Relaxed structures from a DFT study of Sn on Al's site in Al7BN8 (Cm)

They can include metastable forms and reference structures, such as a clean host or a free molecule. Learned potentials proposed many of the starting structures, and made any amorphous part.

A periodic cell (Al104B15N120Sn, atomic moments summing to 0.6 μB), relaxed in r2SCAN:
240
Lattice="9.7746 -9.1373 5.2844 -9.7746 -9.1373 -5.2844 4.8652 -9.1373 -10.5552" pbc="T T T"
Al 0.054 -22.854 -13.14
Al 0.064 -19.795 -13.129
N -1.852 -19.699 -13.064
Al 0.108 -16.777 -13.085
Al -4.875 -16.745 -13.103
Al 0.052 -13.685 -13.131
N -1.786 -16.999 -12.813
N 0.812 -21.327 -12.29
N -4.234 -15.235 -12.279
Al -2.384 -15.217 -12.272
N 0.814 -15.217 -12.284
B -2.421 -18.311 -12.192
N 0.672 -18.304 -12.249
N 2.973 -21.322 -10.678
N 2.968 -15.226 -10.678
N -1.92 -12.168 -10.668
N -1.917 -18.314 -10.607
Al -4.895 -15.226 -10.558
Al -0.021 -12.178 -10.557
N 3.091 -24.355 -10.546
Al 0.117 -21.322 -10.533
Al -0.015 -18.288 -10.538
N 3.132 -18.274 -10.528
N -1.767 -15.218 -10.526
Al 0.108 -15.224 -10.529
N 3.126 -12.178 -10.535
N 5.336 -25.909 -9.636
Al 2.475 -22.868 -9.642
N 5.491 -22.825 -9.641
N 0.611 -19.783 -9.628
Al 2.49 -19.768 -9.644
N 5.487 -19.823 -9.635
N 0.599 -16.776 -9.639
Al 2.482 -16.783 -9.649
N -4.282 -16.724 -9.638
Al -2.4 -16.719 -9.639
N 5.487 -16.722 -9.638
N -4.284 -13.727 -9.639
Al -2.403 -13.729 -9.643
N 0.601 -13.675 -9.639
Al 2.482 -13.669 -9.65
N 5.486 -13.728 -9.637
N 0.597 -10.681 -9.639
Al 2.474 -10.692 -9.647
N 5.488 -10.626 -9.635
Al 4.955 -22.856 -7.859
Al 0.068 -19.813 -7.854
Al 4.949 -19.784 -7.857
Al 9.828 -19.804 -7.855
Al 4.947 -16.761 -7.861
Al 0.063 -16.739 -7.859
Al 9.826 -16.738 -7.859
Al -4.819 -13.689 -7.861
Al 0.064 -13.711 -7.862
Al 4.947 -13.691 -7.86
Al -4.817 -10.667 -7.866
Al 4.95 -10.669 -7.853
Al 0.061 -10.643 -7.862
N 3.032 -22.969 -7.8
N 7.915 -22.658 -7.762
N 7.913 -19.905 -7.795
N 3.032 -19.673 -7.801
N 3.029 -16.876 -7.807
N -1.854 -16.621 -7.796
N 7.912 -16.621 -7.802
N -1.853 -13.825 -7.799
N 7.913 -13.836 -7.799
N 3.03 -13.575 -7.809
N -6.735 -10.779 -7.808
N 3.03 -10.777 -7.807
N -1.854 -10.527 -7.799
N 3.003 -7.487 -7.789
N 0.657 -21.321 -6.989
Al 2.498 -21.32 -6.981
N 5.695 -21.315 -7.011
B 7.331 -21.3 -6.984
N 10.421 -21.31 -6.986
N 0.814 -18.274 -7.019
B 2.446 -18.276 -7.005
N 5.534 -18.271 -6.996
Al 7.375 -18.264 -6.981
N 10.577 -18.27 -7.015
N -4.069 -15.224 -7.02
B -2.438 -15.225 -6.999
N 0.651 -15.225 -7.002
Al 2.492 -15.226 -6.998
N 5.699 -15.227 -7.021
B 7.33 -15.229 -7
N 10.412 -15.228 -6.995
B -7.32 -12.178 -7.003
N -4.232 -12.176 -6.998
Al -2.392 -12.177 -6.987
N 0.814 -12.176 -7.023
B 2.446 -12.174 -7.009
N 5.536 -12.182 -6.995
Al 7.376 -12.198 -6.97
N -4.064 -9.129 -7.027
B -2.434 -9.131 -7.006
N 0.646 -9.136 -6.99
Al 2.483 -9.141 -6.976
N 5.695 -9.143 -6.995
N 2.974 -18.274 -5.411
N 12.722 -18.277 -5.401
N -1.912 -15.225 -5.402
N 7.861 -15.231 -5.4
N -6.789 -12.177 -5.403
N 2.973 -12.169 -5.421
N -1.917 -9.13 -5.398
N 2.976 -6.087 -5.398
N 3.131 -21.318 -5.255
Al 5.008 -21.316 -5.255
Al 0.123 -18.271 -5.261
Al 4.873 -18.271 -5.282
N 8.014 -18.27 -5.255
Al 9.89 -18.271 -5.255
Al -0.014 -15.225 -5.288
N 3.132 -15.223 -5.276
Al 5.009 -15.225 -5.266
Al 9.759 -15.228 -5.276
Al -4.89 -12.18 -5.281
N -1.754 -12.177 -5.263
Al 0.121 -12.175 -5.267
Al 4.872 -12.183 -5.281
N -6.608 -9.168 -5.285
Al -4.721 -9.141 -5.266
Al -0.014 -9.132 -5.275
N 3.127 -9.133 -5.253
Al 0.121 -6.088 -5.254
N 8.015 -12.19 -5.245
Al 5.005 -9.141 -5.241
N 0.612 -19.818 -4.361
Al 2.493 -19.825 -4.371
N 5.491 -19.766 -4.358
Al 7.372 -19.755 -4.359
Al -2.393 -16.781 -4.372
N 5.497 -16.774 -4.369
Al 7.377 -16.78 -4.367
N 0.609 -16.721 -4.37
Al 2.49 -16.716 -4.392
N 10.374 -16.724 -4.354
Al 12.255 -16.717 -4.363
N -4.273 -13.677 -4.363
Al -2.392 -13.668 -4.373
N 0.605 -13.725 -4.377
Al 2.485 -13.721 -4.411
N 5.503 -13.679 -4.372
Al 7.38 -13.681 -4.364
N 10.373 -13.732 -4.351
N -4.266 -10.686 -4.356
Al -2.385 -10.693 -4.364
Al -7.273 -10.638 -4.356
N 0.61 -10.63 -4.362
Al 2.492 -10.625 -4.367
N -4.297 -7.577 -4.351
Al -2.395 -7.575 -4.364
N 0.608 -7.636 -4.357
Al 2.49 -7.641 -4.365
N 0.61 -4.541 -4.356
Al 2.492 -4.534 -4.364
N 5.484 -10.694 -4.348
Al 7.366 -10.719 -4.33
Sn -7.229 -7.485 -4.272
Al 0.072 -16.755 -2.591
Al 9.844 -16.761 -2.575
Al 4.96 -16.733 -2.595
N 3.042 -16.622 -2.561
N 3.042 -13.787 -2.597
Al 0.07 -13.683 -2.598
Al 4.961 -13.706 -2.6
Al 9.841 -13.69 -2.573
Al 0.08 -10.67 -2.581
Al 4.95 -10.646 -2.572
Al 0.072 -7.599 -2.579
Al 4.956 -7.622 -2.576
Al 0.076 -4.576 -2.577
N -1.846 -16.875 -2.527
N 7.929 -16.876 -2.522
N -1.845 -13.577 -2.53
N 7.928 -13.576 -2.517
N -1.835 -10.789 -2.524
N 7.924 -10.792 -2.5
N 3.036 -10.524 -2.521
N 3.038 -7.733 -2.522
N -1.849 -7.489 -2.521
N -1.84 -4.688 -2.52
N 3.038 -4.437 -2.52
N 0.816 -15.215 -1.761
B 2.475 -15.171 -1.807
N 0.661 -18.265 -1.719
Al 2.5 -18.263 -1.727
Al -2.39 -15.225 -1.72
N 5.567 -15.221 -1.748
Al 7.4 -15.225 -1.71
N 10.584 -15.224 -1.726
B 12.212 -15.225 -1.708
B -2.424 -12.186 -1.72
N 0.664 -12.182 -1.72
Al 2.504 -12.177 -1.709
N 5.707 -12.181 -1.732
B 7.34 -12.181 -1.709
Al -2.361 -9.149 -1.698
N 0.823 -9.133 -1.738
B 2.454 -9.131 -1.72
N 5.542 -9.134 -1.713
Al 7.383 -9.135 -1.699
B -2.424 -6.082 -1.715
N 0.661 -6.089 -1.716
Al 2.502 -6.086 -1.703
Al -2.38 -3.039 -1.705
N 0.825 -3.038 -1.737
N 3.055 -15.066 -0.357
N 7.869 -12.181 -0.112
N 2.982 -9.132 -0.122
Al 0.085 -15.199 -0.011
Al 4.928 -15.192 -0.033
N 8.016 -15.225 0.027
Al 0.009 -12.183 -0.002
N 3.139 -12.172 0.023
Al 5.013 -12.175 0.024
Al 9.768 -12.181 0.009
Al 0.141 -9.135 0.023
Al 4.88 -9.133 0.003
N 8.022 -9.135 0.026
Al 0.002 -6.088 0
N 3.14 -6.087 0.022
Al 5.017 -6.087 0.022
Al 0.137 -3.042 0.022
Al 2.518 -13.679 0.924
N 5.508 -13.718 0.93
Al 7.388 -13.731 0.922
Al 2.502 -10.687 0.915
N 5.502 -10.628 0.922
Al 7.382 -10.624 0.915
Al 2.501 -7.578 0.91
N 5.501 -7.636 0.92
Al 2.502 -4.599 0.912
Al 9.849 -10.644 2.7
N 7.932 -10.53 2.758
B 7.338 -9.135 3.558
Al 9.745 -9.157 5.266

A periodic cell (Al41B6N48Sn, charge +1), relaxed in HSE06:
96
Lattice="9.7657 0 0.0055 4.8829 -9.1373 0.0027 -0.0177 0 -10.5579" pbc="T T T"
N 12.855 -6.095 -10.537
N 8.018 -3.027 -10.538
Al 9.894 -3.04 -10.538
N 5.358 -7.636 -9.634
Sn 7.394 -7.64 -9.626
N 10.328 -7.59 -9.632
Al 12.235 -7.583 -9.639
Al 2.485 -4.603 -9.639
N 5.49 -4.554 -9.637
N 10.375 -4.581 -9.626
Al 7.368 -4.488 -9.636
Al 2.488 -1.552 -9.646
N 5.494 -1.567 -9.628
Al 7.369 -1.56 -9.632
N 10.376 -1.486 -9.636
Al 4.953 -4.582 -7.853
Al 4.954 -1.52 -7.851
Al 9.841 -1.535 -7.851
Al 4.895 -7.604 -7.816
Al 9.899 -7.623 -7.815
N 12.765 -7.489 -7.788
N 3.036 -4.706 -7.798
Al 9.838 -4.552 -7.849
N 7.919 -4.444 -7.796
N 7.922 -1.659 -7.794
N 3.032 -1.39 -7.798
N 7.966 -7.748 -7.663
N 5.712 -9.131 -7.013
N 5.542 -6.099 -6.995
N 10.596 -6.077 -7
B 12.214 -6.084 -6.982
Al 2.501 -3.054 -6.982
N 5.712 -3.051 -7.016
B 7.336 -3.042 -6.99
N 10.428 -3.043 -6.992
B 2.451 -0.027 -6.95
N 5.548 -0.017 -6.983
Al 7.381 -0.019 -6.969
Al 7.378 -6.059 -6.933
N 12.743 -6.096 -5.403
N 7.86 -3.048 -5.408
N 2.973 -0.016 -5.391
Al 4.875 -6.093 -5.272
N 3.142 -3.054 -5.264
Al 5.018 -3.05 -5.26
Al 9.76 -3.046 -5.278
Al 0.134 -0.004 -5.251
Al 4.878 -0.011 -5.27
N 8.025 -0.003 -5.253
N 8.024 -6.087 -5.23
Al 9.901 -6.088 -5.242
Al 12.261 -7.652 -4.366
N 5.5 -7.59 -4.355
Al 7.378 -7.584 -4.36
N 10.377 -7.645 -4.358
N 5.497 -4.597 -4.359
Al 7.376 -4.592 -4.363
Al 2.499 -4.539 -4.372
N 10.383 -4.538 -4.356
Al 2.494 -1.577 -4.371
N 10.38 -1.553 -4.354
N 5.502 -1.505 -4.359
Al 7.382 -1.492 -4.366
Al 4.961 -7.628 -2.581
Al 9.844 -7.605 -2.582
Al 4.961 -4.554 -2.584
Al 9.846 -4.577 -2.584
Al 4.964 -1.546 -2.588
Al 9.845 -1.518 -2.579
N 12.81 -7.752 -2.517
N 7.921 -7.484 -2.508
N 7.921 -4.696 -2.524
N 3.044 -4.443 -2.524
N 3.043 -1.677 -2.534
N 7.928 -1.391 -2.519
B 7.342 -6.066 -1.765
Al 2.503 -0.034 -1.755
N 5.721 -0.005 -1.757
N 5.717 -6.091 -1.733
N 10.436 -6.092 -1.73
Al 12.271 -6.096 -1.719
B 2.462 -3.064 -1.733
N 5.552 -3.048 -1.713
Al 7.39 -3.039 -1.704
N 10.601 -3.049 -1.734
N 0.667 -0.002 -1.71
B 7.34 -0.004 -1.741
N 7.914 -5.991 -0.183
N 2.99 -3.071 -0.132
N 7.832 -0.002 -0.124
Al 4.966 -6.062 0
Al 9.822 -6.06 -0.013
Al 4.888 -3.054 -0.003
N 3.197 -0.115 -0.044
Al 5.09 -0.031 0.002
Al 9.717 -0.03 -0.016

A periodic cell (Al41B6N48Sn, net moment 1 μB), relaxed in HSE06:
96
Lattice="9.7657 0 0.0055 4.8829 -9.1373 0.0027 -0.0177 0 -10.5579" pbc="T T T"
N 12.854 -6.087 -10.539
N 8.009 -3.037 -10.534
Al 9.884 -3.042 -10.532
Al 5.04 -0.014 -10.544
N 5.351 -7.642 -9.639
N 10.346 -7.589 -9.629
Al 12.246 -7.584 -9.64
Al 2.482 -4.598 -9.636
N 5.493 -4.558 -9.643
N 10.371 -4.583 -9.628
Al 7.389 -4.546 -9.634
N 5.486 -1.559 -9.631
Al 7.366 -1.563 -9.636
Al 2.491 -1.513 -9.633
N 10.376 -1.49 -9.634
Sn 7.419 -7.492 -9.546
Al 4.965 -4.592 -7.858
Al 9.822 -4.562 -7.852
Al 4.905 -7.617 -7.822
Al 9.877 -7.64 -7.811
N 12.769 -7.491 -7.783
N 3.04 -4.716 -7.795
N 7.912 -4.377 -7.763
N 7.924 -1.643 -7.8
Al 4.953 -1.527 -7.849
Al 9.841 -1.542 -7.85
N 3.037 -1.427 -7.785
N 7.979 -7.88 -7.549
N 5.55 -6.11 -7.002
Al 7.401 -6.089 -7.003
N 10.595 -6.087 -7.003
B 12.216 -6.092 -6.987
Al 2.501 -3.069 -6.976
N 5.707 -3.052 -7.015
N 10.429 -3.054 -6.992
B 7.346 -3.038 -6.994
N 0.822 -0.014 -7.004
N 5.557 -0.03 -6.976
Al 7.386 -0.019 -6.968
B 2.474 -0.05 -6.915
N 12.749 -6.101 -5.402
N 7.86 -3.03 -5.408
Al 4.885 -6.099 -5.283
N 8.015 -6.087 -5.261
Al 9.889 -6.094 -5.252
N 3.136 -3.06 -5.252
Al 9.759 -3.052 -5.28
Al 5.012 -3.049 -5.262
N 2.972 -0.055 -5.342
Al 4.874 -0.019 -5.266
Al 0.133 -0.015 -5.249
N 8.024 -0.005 -5.247
Al 12.262 -7.653 -4.367
N 5.499 -7.596 -4.363
Al 7.38 -7.589 -4.381
N 10.379 -7.648 -4.365
N 5.492 -4.597 -4.371
Al 7.372 -4.588 -4.404
Al 2.5 -4.548 -4.37
N 10.388 -4.546 -4.364
Al 7.38 -1.492 -4.359
Al 2.488 -1.592 -4.339
N 10.373 -1.565 -4.343
N 5.5 -1.51 -4.348
Al 4.963 -7.626 -2.588
Al 9.84 -7.602 -2.59
N 7.921 -4.662 -2.587
Al 4.961 -4.551 -2.593
Al 9.841 -4.575 -2.594
Al 4.96 -1.543 -2.576
Al 9.84 -1.515 -2.57
N 12.809 -7.75 -2.518
N 7.923 -7.486 -2.547
N 3.045 -4.436 -2.521
N 3.04 -1.669 -2.502
N 7.922 -1.385 -2.51
N 5.704 -6.085 -1.755
B 7.359 -6.04 -1.805
N 5.549 -9.135 -1.711
N 10.444 -6.089 -1.742
Al 12.274 -6.091 -1.719
B 2.462 -3.051 -1.718
N 5.551 -3.049 -1.713
Al 7.391 -3.045 -1.705
N 10.597 -3.049 -1.729
Al 2.505 0 -1.727
N 5.712 0 -1.748
B 7.338 -0.005 -1.73
N 7.927 -5.946 -0.351
N 2.99 -3.054 -0.122
N 7.839 -0.004 -0.128
Al 4.971 -6.069 -0.007
Al 9.804 -6.063 -0.024
Al 4.892 -3.054 0.001
N 3.166 -0.036 0.001
Al 9.731 -0.025 -0.012

A periodic cell (Al41B6N48Sn, charge -1), relaxed in HSE06:
96
Lattice="9.7657 0 0.0055 4.8829 -9.1373 0.0027 -0.0177 0 -10.5579" pbc="T T T"
N 8.016 -9.119 -10.525
Al 9.902 -9.13 -10.526
N 12.859 -6.075 -10.533
Al 4.876 -3.048 -10.546
N 7.999 -3.046 -10.519
Al 9.872 -3.036 -10.52
N 5.355 -7.631 -9.634
N 10.36 -7.581 -9.624
Al 12.25 -7.575 -9.631
Al 2.48 -4.588 -9.627
Al 7.41 -4.604 -9.604
N 10.37 -4.576 -9.624
N 5.494 -4.55 -9.639
Al 7.363 -1.562 -9.63
Al 2.491 -1.476 -9.617
N 5.48 -1.544 -9.626
N 10.373 -1.484 -9.626
Sn 7.438 -7.383 -9.485
Al 4.976 -4.584 -7.854
Al 4.92 -7.616 -7.818
Al 9.834 -7.634 -7.809
N 12.777 -7.478 -7.772
N 3.042 -4.715 -7.786
Al 9.792 -4.562 -7.85
N 7.921 -1.605 -7.796
N 3.036 -1.453 -7.77
Al 4.946 -1.515 -7.841
Al 9.834 -1.539 -7.841
N 7.895 -4.288 -7.721
N 7.965 -7.963 -7.492
Al 7.423 -6.09 -7.082
Al 12.264 -9.133 -6.958
N 5.556 -6.104 -7.001
N 10.595 -6.084 -7.001
B 12.216 -6.088 -6.988
Al 2.494 -3.077 -6.966
N 10.422 -3.055 -6.985
N 5.693 -3.032 -7.004
B 7.349 -3.007 -6.984
N 0.808 -0.026 -6.983
N 5.556 -0.019 -6.966
B 2.481 -0.073 -6.881
N 12.751 -6.094 -5.393
N 7.855 -2.997 -5.395
Al 4.89 -6.092 -5.289
N 8.006 -6.077 -5.294
Al 9.878 -6.087 -5.259
Al 5 -3.034 -5.257
Al 9.751 -3.046 -5.274
N 2.965 -0.078 -5.298
Al 4.864 -0.012 -5.26
N 12.897 -9.132 -5.23
N 3.124 -3.056 -5.235
Al 0.123 -0.015 -5.239
N 5.493 -7.591 -4.367
Al 7.377 -7.582 -4.406
N 10.376 -7.637 -4.363
Al 12.256 -7.64 -4.358
N 5.484 -4.585 -4.377
Al 7.365 -4.573 -4.438
Al 2.495 -4.548 -4.361
N 10.386 -4.543 -4.363
Al 2.476 -1.595 -4.306
N 10.361 -1.563 -4.325
N 5.492 -1.5 -4.333
Al 7.371 -1.479 -4.341
Al 4.959 -7.614 -2.59
Al 9.834 -7.589 -2.588
N 7.92 -7.477 -2.581
N 7.916 -4.626 -2.636
Al 9.832 -4.565 -2.593
Al 4.956 -4.54 -2.596
Al 4.953 -1.53 -2.56
Al 9.831 -1.505 -2.553
N 12.806 -7.739 -2.511
N 3.04 -4.423 -2.513
N 3.032 -1.655 -2.473
N 7.915 -1.373 -2.493
N 5.689 -6.071 -1.774
B 7.368 -6.017 -1.845
N 5.546 -9.121 -1.708
Al 7.387 -9.1 -1.701
N 10.586 -9.124 -1.733
B 12.219 -9.134 -1.71
N 10.443 -6.078 -1.738
Al 12.271 -6.08 -1.708
B 2.458 -3.032 -1.697
N 5.546 -3.041 -1.707
Al 7.388 -3.048 -1.695
N 10.589 -3.04 -1.718
N 7.918 -5.927 -0.449
N 12.727 -9.135 -0.121
N 2.987 -3.035 -0.109
Al 4.984 -6.063 -0.007
Al 9.768 -6.057 -0.018
Al 9.742 -0.009 0.001

A periodic cell (Al41B6N48Sn, charge +1), relaxed in DD-RSH-CAM:
96
Lattice="9.7657 0 0.0055 4.8829 -9.1373 0.0027 -0.0177 0 -10.5579" pbc="T T T"
N 12.855 -6.094 -10.536
N 8.016 -3.027 -10.538
Al 9.892 -3.041 -10.538
N 5.36 -7.635 -9.634
Sn 7.394 -7.643 -9.628
N 10.328 -7.591 -9.632
Al 12.235 -7.583 -9.641
Al 2.484 -4.604 -9.64
N 5.49 -4.555 -9.637
N 10.375 -4.581 -9.627
Al 7.367 -4.487 -9.637
Al 2.487 -1.551 -9.648
N 5.495 -1.566 -9.629
Al 7.369 -1.56 -9.633
N 10.376 -1.488 -9.636
Al 4.954 -4.583 -7.854
Al 4.956 -1.518 -7.852
Al 9.842 -1.536 -7.851
Al 4.897 -7.603 -7.817
Al 9.9 -7.624 -7.815
N 12.767 -7.492 -7.79
N 3.037 -4.703 -7.799
Al 9.84 -4.552 -7.849
N 7.92 -4.447 -7.797
N 7.923 -1.656 -7.795
N 3.033 -1.393 -7.8
N 7.967 -7.745 -7.665
N 5.711 -9.131 -7.011
N 5.542 -6.099 -6.995
N 10.594 -6.078 -6.999
B 12.214 -6.084 -6.981
Al 2.499 -3.054 -6.98
N 5.711 -3.051 -7.015
B 7.335 -3.042 -6.988
N 10.428 -3.043 -6.992
N 5.548 -0.016 -6.983
Al 7.381 -0.019 -6.968
Al 7.377 -6.059 -6.931
B 2.45 -0.027 -6.949
N 12.745 -6.095 -5.401
N 7.862 -3.048 -5.406
N 2.976 -0.015 -5.39
Al 4.877 -6.093 -5.272
N 3.14 -3.054 -5.264
Al 5.016 -3.05 -5.259
Al 9.762 -3.046 -5.279
Al 0.132 -0.004 -5.25
Al 4.88 -0.011 -5.27
N 8.023 -0.003 -5.253
N 8.022 -6.086 -5.23
Al 9.899 -6.088 -5.242
Al 12.26 -7.653 -4.367
N 5.499 -7.591 -4.355
Al 7.377 -7.583 -4.361
N 10.377 -7.644 -4.358
N 5.497 -4.596 -4.359
Al 7.375 -4.593 -4.363
Al 2.497 -4.538 -4.373
N 10.383 -4.539 -4.357
Al 2.492 -1.577 -4.372
N 10.38 -1.552 -4.355
N 5.501 -1.506 -4.36
Al 7.381 -1.492 -4.367
Al 4.962 -7.629 -2.581
Al 9.846 -7.605 -2.582
Al 4.961 -4.553 -2.584
Al 9.847 -4.578 -2.585
Al 4.965 -1.546 -2.589
Al 9.845 -1.517 -2.58
N 12.81 -7.749 -2.518
N 7.922 -7.487 -2.509
N 7.921 -4.694 -2.525
N 3.045 -4.446 -2.525
N 3.044 -1.674 -2.536
N 7.929 -1.393 -2.52
B 7.341 -6.065 -1.764
Al 2.502 -0.034 -1.753
N 5.72 -0.005 -1.755
N 5.716 -6.09 -1.732
N 10.437 -6.092 -1.73
Al 12.27 -6.095 -1.716
B 2.462 -3.064 -1.732
N 5.552 -3.048 -1.713
Al 7.389 -3.039 -1.702
N 10.599 -3.05 -1.733
N 0.667 -0.002 -1.711
B 7.34 -0.004 -1.74
N 7.916 -5.991 -0.179
N 2.992 -3.071 -0.129
N 7.836 -0.002 -0.121
Al 4.965 -6.063 0.001
Al 9.823 -6.059 -0.014
Al 4.889 -3.054 -0.003
N 3.196 -0.115 -0.044
Al 5.087 -0.031 0.002
Al 9.72 -0.029 -0.016

A periodic cell (Al41B6N48Sn, net moment 1 μB), relaxed in DD-RSH-CAM:
96
Lattice="9.7657 0 0.0055 4.8829 -9.1373 0.0027 -0.0177 0 -10.5579" pbc="T T T"
N 12.853 -6.088 -10.538
N 8.007 -3.038 -10.533
Al 9.882 -3.042 -10.532
Al 5.039 -0.016 -10.544
N 5.353 -7.641 -9.639
N 10.345 -7.591 -9.631
Al 12.246 -7.585 -9.641
Al 2.481 -4.598 -9.638
N 5.492 -4.558 -9.643
N 10.372 -4.582 -9.629
Al 7.387 -4.546 -9.634
N 5.487 -1.558 -9.631
Al 7.366 -1.564 -9.636
Al 2.49 -1.515 -9.635
N 10.376 -1.492 -9.634
Sn 7.42 -7.497 -9.549
Al 4.966 -4.592 -7.858
Al 9.822 -4.561 -7.852
Al 9.842 -1.541 -7.85
Al 4.905 -7.615 -7.823
Al 9.877 -7.639 -7.812
N 12.77 -7.492 -7.784
N 3.04 -4.713 -7.797
N 7.912 -4.378 -7.763
N 7.925 -1.64 -7.8
Al 4.954 -1.526 -7.849
N 3.038 -1.429 -7.787
N 7.979 -7.876 -7.553
N 5.549 -6.109 -7.001
Al 7.399 -6.088 -7.001
N 10.593 -6.087 -7.002
B 12.215 -6.091 -6.986
Al 2.5 -3.067 -6.976
N 5.705 -3.052 -7.013
N 10.429 -3.054 -6.992
B 7.346 -3.038 -6.991
N 0.82 -0.013 -7.002
N 5.558 -0.028 -6.977
Al 7.385 -0.018 -6.967
B 2.474 -0.047 -6.915
N 12.751 -6.1 -5.4
N 7.863 -3.03 -5.404
Al 4.886 -6.099 -5.282
N 8.013 -6.087 -5.26
Al 9.888 -6.093 -5.252
N 3.134 -3.06 -5.253
Al 9.76 -3.051 -5.28
Al 5.01 -3.049 -5.261
N 2.975 -0.053 -5.341
Al 4.875 -0.019 -5.267
Al 0.131 -0.014 -5.248
N 8.021 -0.005 -5.247
Al 12.261 -7.652 -4.367
N 5.499 -7.597 -4.363
Al 7.379 -7.588 -4.381
N 10.379 -7.646 -4.365
N 5.492 -4.596 -4.371
Al 7.372 -4.588 -4.402
Al 2.499 -4.547 -4.371
N 10.387 -4.547 -4.364
Al 7.379 -1.491 -4.36
Al 2.487 -1.591 -4.342
N 10.373 -1.563 -4.344
N 5.5 -1.51 -4.349
Al 4.964 -7.627 -2.588
Al 9.842 -7.602 -2.59
N 7.922 -4.66 -2.587
Al 4.962 -4.551 -2.593
Al 9.842 -4.576 -2.595
Al 4.961 -1.544 -2.578
Al 9.841 -1.515 -2.571
N 12.81 -7.747 -2.52
N 7.924 -7.489 -2.548
N 3.045 -4.439 -2.523
N 3.04 -1.667 -2.506
N 7.923 -1.387 -2.512
N 5.702 -6.085 -1.753
B 7.36 -6.04 -1.801
N 5.55 -9.136 -1.711
N 10.444 -6.09 -1.742
Al 12.273 -6.092 -1.718
B 2.461 -3.051 -1.718
N 5.551 -3.049 -1.714
Al 7.39 -3.045 -1.704
N 10.595 -3.049 -1.729
Al 2.505 -0.002 -1.727
N 5.711 -0.001 -1.747
B 7.338 -0.005 -1.73
N 7.928 -5.948 -0.347
N 2.992 -3.055 -0.121
N 7.842 -0.005 -0.126
Al 4.969 -6.07 -0.005
Al 9.804 -6.062 -0.024
Al 4.893 -3.054 0
N 3.166 -0.041 -0.001
Al 9.733 -0.024 -0.011

A periodic cell (Al41B6N48Sn, charge -1), relaxed in DD-RSH-CAM:
96
Lattice="9.7657 0 0.0055 4.8829 -9.1373 0.0027 -0.0177 0 -10.5579" pbc="T T T"
N 8.016 -9.125 -10.528
Al 9.902 -9.133 -10.527
N 12.856 -6.076 -10.533
Al 4.877 -3.047 -10.546
N 7.997 -3.046 -10.519
Al 9.871 -3.036 -10.52
N 5.356 -7.631 -9.634
N 10.359 -7.584 -9.625
Al 12.248 -7.576 -9.632
Al 2.479 -4.588 -9.629
Al 7.409 -4.604 -9.603
N 10.37 -4.574 -9.625
N 5.492 -4.55 -9.639
Al 7.363 -1.562 -9.629
Al 2.49 -1.48 -9.619
N 5.482 -1.545 -9.626
N 10.373 -1.484 -9.626
Sn 7.439 -7.391 -9.489
Al 4.976 -4.584 -7.854
Al 9.792 -4.56 -7.85
Al 4.919 -7.613 -7.819
Al 9.834 -7.634 -7.809
N 12.777 -7.479 -7.773
N 3.041 -4.712 -7.787
N 7.921 -1.602 -7.796
N 3.037 -1.454 -7.772
Al 4.948 -1.515 -7.841
Al 9.834 -1.537 -7.841
N 7.896 -4.287 -7.72
N 7.963 -7.959 -7.499
Al 7.422 -6.088 -7.08
Al 12.263 -9.133 -6.958
N 5.555 -6.103 -7
N 10.593 -6.084 -6.999
B 12.215 -6.087 -6.987
Al 2.494 -3.075 -6.967
N 10.423 -3.054 -6.985
N 5.692 -3.031 -7.002
B 7.35 -3.008 -6.982
N 0.806 -0.025 -6.983
N 5.555 -0.018 -6.967
B 2.482 -0.068 -6.883
N 12.753 -6.093 -5.39
N 7.857 -2.997 -5.391
Al 4.891 -6.091 -5.287
N 8.004 -6.077 -5.291
Al 9.876 -6.087 -5.258
Al 4.998 -3.035 -5.256
Al 9.752 -3.045 -5.274
N 2.968 -0.075 -5.299
Al 4.865 -0.012 -5.26
N 12.894 -9.131 -5.23
N 3.122 -3.056 -5.236
Al 0.121 -0.013 -5.239
N 5.494 -7.592 -4.366
Al 7.377 -7.583 -4.404
N 10.376 -7.636 -4.363
Al 12.256 -7.64 -4.359
N 5.486 -4.584 -4.376
Al 7.367 -4.573 -4.434
Al 2.494 -4.547 -4.362
N 10.386 -4.543 -4.363
Al 2.477 -1.592 -4.311
N 10.363 -1.561 -4.327
N 5.492 -1.501 -4.334
Al 7.371 -1.479 -4.342
Al 4.96 -7.614 -2.59
Al 9.835 -7.589 -2.588
N 7.922 -7.481 -2.58
N 7.918 -4.626 -2.634
Al 9.833 -4.566 -2.594
Al 4.957 -4.541 -2.596
Al 4.954 -1.532 -2.562
Al 9.833 -1.504 -2.555
N 12.806 -7.737 -2.513
N 3.041 -4.427 -2.515
N 3.033 -1.655 -2.479
N 7.916 -1.376 -2.495
N 5.687 -6.072 -1.771
B 7.369 -6.018 -1.838
N 5.547 -9.121 -1.707
Al 7.387 -9.103 -1.702
N 10.585 -9.126 -1.732
B 12.219 -9.135 -1.71
N 10.442 -6.078 -1.738
Al 12.27 -6.08 -1.708
B 2.458 -3.032 -1.698
N 5.547 -3.041 -1.708
Al 7.388 -3.048 -1.695
N 10.588 -3.04 -1.718
N 7.917 -5.933 -0.442
N 12.729 -9.135 -0.119
N 2.989 -3.037 -0.11
Al 4.98 -6.063 -0.004
Al 9.768 -6.056 -0.017
Al 9.743 -0.008 0.001
